Relaxed structures: Ca2SbH

In Ca2SbH, every Ca atom was replaced by Mg, Sr or Ba. Each began in the structure of Ca2SbH, and the atoms and the lattice relaxed within its symmetry.

Ca2SbH (P4/nmm), relaxed in LDA (VASP):
{"group": "P4/nmm", "origin": 2, "cell": {"a": 4.48, "c": 8.473}, "sites": [["Ca", "2a", 0.25, 0.75, 0], ["Ca", "2c", 0.25, 0.25, 0.6497], ["H", "2c", 0.25, 0.25, 0.9157], ["Sb", "2c", 0.25, 0.25, 0.278]]}

Ca2SbH (P4/nmm), relaxed in WC (SIESTA):
{"group": "P4/nmm", "origin": 2, "cell": {"a": 4.552, "c": 8.572}, "sites": [["Ca", "2a", 0.25, 0.75, 0], ["Ca", "2c", 0.25, 0.25, 0.6501], ["H", "2c", 0.25, 0.25, 0.9152], ["Sb", "2c", 0.25, 0.25, 0.2783]]}

Mg2SbH (P4/nmm), unstable to distortion according to a learned potential, relaxed in LDA (VASP):
{"group": "P4/nmm", "origin": 2, "cell": {"a": 4.249, "c": 7.574}, "sites": [["H", "2c", 0.25, 0.25, 0.9155], ["Mg", "2a", 0.25, 0.75, 0], ["Mg", "2c", 0.25, 0.25, 0.6627], ["Sb", "2c", 0.25, 0.25, 0.2863]]}

Mg2SbH (P4/nmm), unstable to distortion according to a learned potential, relaxed in r2SCAN (VASP):
{"group": "P4/nmm", "origin": 2, "cell": {"a": 4.319, "c": 7.615}, "sites": [["H", "2c", 0.25, 0.25, 0.9096], ["Mg", "2a", 0.25, 0.75, 0], ["Mg", "2c", 0.25, 0.25, 0.6616], ["Sb", "2c", 0.25, 0.25, 0.2844]]}

Mg2SbH (P4/nmm), unstable to distortion according to a learned potential, relaxed in WC (SIESTA):
{"group": "P4/nmm", "origin": 2, "cell": {"a": 4.332, "c": 7.661}, "sites": [["H", "2c", 0.25, 0.25, 0.9141], ["Mg", "2a", 0.25, 0.75, 0], ["Mg", "2c", 0.25, 0.25, 0.6634], ["Sb", "2c", 0.25, 0.25, 0.2859]]}

Sr2SbH (P4/nmm), relaxed in LDA (VASP):
{"group": "P4/nmm", "origin": 2, "cell": {"a": 4.753, "c": 8.986}, "sites": [["H", "2c", 0.25, 0.25, 0.9153], ["Sb", "2c", 0.25, 0.25, 0.275], ["Sr", "2a", 0.25, 0.75, 0], ["Sr", "2c", 0.25, 0.25, 0.6457]]}

Sr2SbH (P4/nmm), relaxed in r2SCAN (VASP):
{"group": "P4/nmm", "origin": 2, "cell": {"a": 4.879, "c": 9.186}, "sites": [["H", "2c", 0.25, 0.25, 0.9142], ["Sb", "2c", 0.25, 0.25, 0.2753], ["Sr", "2a", 0.25, 0.75, 0], ["Sr", "2c", 0.25, 0.25, 0.6455]]}

Sr2SbH (P4/nmm), relaxed in WC (SIESTA):
{"group": "P4/nmm", "origin": 2, "cell": {"a": 4.821, "c": 9.094}, "sites": [["H", "2c", 0.25, 0.25, 0.9148], ["Sb", "2c", 0.25, 0.25, 0.2753], ["Sr", "2a", 0.25, 0.75, 0], ["Sr", "2c", 0.25, 0.25, 0.6452]]}

Ba2SbH (P4/nmm), relaxed in LDA (VASP):
{"group": "P4/nmm", "origin": 2, "cell": {"a": 4.999, "c": 9.509}, "sites": [["Ba", "2a", 0.25, 0.75, 0], ["Ba", "2c", 0.25, 0.25, 0.6423], ["H", "2c", 0.25, 0.25, 0.9153], ["Sb", "2c", 0.25, 0.25, 0.2716]]}

Ba2SbH (P4/nmm), relaxed in WC (SIESTA):
{"group": "P4/nmm", "origin": 2, "cell": {"a": 5.072, "c": 9.627}, "sites": [["Ba", "2a", 0.25, 0.75, 0], ["Ba", "2c", 0.25, 0.25, 0.6421], ["H", "2c", 0.25, 0.25, 0.9148], ["Sb", "2c", 0.25, 0.25, 0.272]]}

Sr2SbH (P4/nmm), held on the lattice of Ca2SbH, relaxed in PBEsol (Quantum ESPRESSO):
{"group": "P4/nmm", "origin": 2, "cell": {"a": 4.537, "c": 8.555}, "sites": [["H", "2c", 0.25, 0.25, 0.9144], ["Sb", "2c", 0.25, 0.25, 0.2766], ["Sr", "2a", 0.25, 0.75, 0], ["Sr", "2c", 0.25, 0.25, 0.6427]]}

Sr2SbH (P4/nmm), held on the lattice of Ca2SbH, relaxed in LDA (VASP):
{"group": "P4/nmm", "origin": 2, "cell": {"a": 4.481, "c": 8.472}, "sites": [["H", "2c", 0.25, 0.25, 0.9144], ["Sb", "2c", 0.25, 0.25, 0.277], ["Sr", "2a", 0.25, 0.75, 0], ["Sr", "2c", 0.25, 0.25, 0.6424]]}

Sr2SbH (P4/nmm), held on the lattice of Ca2SbH, relaxed in r2SCAN (VASP):
{"group": "P4/nmm", "origin": 2, "cell": {"a": 4.602, "c": 8.659}, "sites": [["H", "2c", 0.25, 0.25, 0.9141], ["Sb", "2c", 0.25, 0.25, 0.2773], ["Sr", "2a", 0.25, 0.75, 0], ["Sr", "2c", 0.25, 0.25, 0.6428]]}

Sr2SbH (P4/nmm), held on the lattice of Ca2SbH, relaxed in WC (SIESTA):
{"group": "P4/nmm", "origin": 2, "cell": {"a": 4.553, "c": 8.572}, "sites": [["H", "2c", 0.25, 0.25, 0.9147], ["Sb", "2c", 0.25, 0.25, 0.2775], ["Sr", "2a", 0.25, 0.75, 0], ["Sr", "2c", 0.25, 0.25, 0.6434]]}
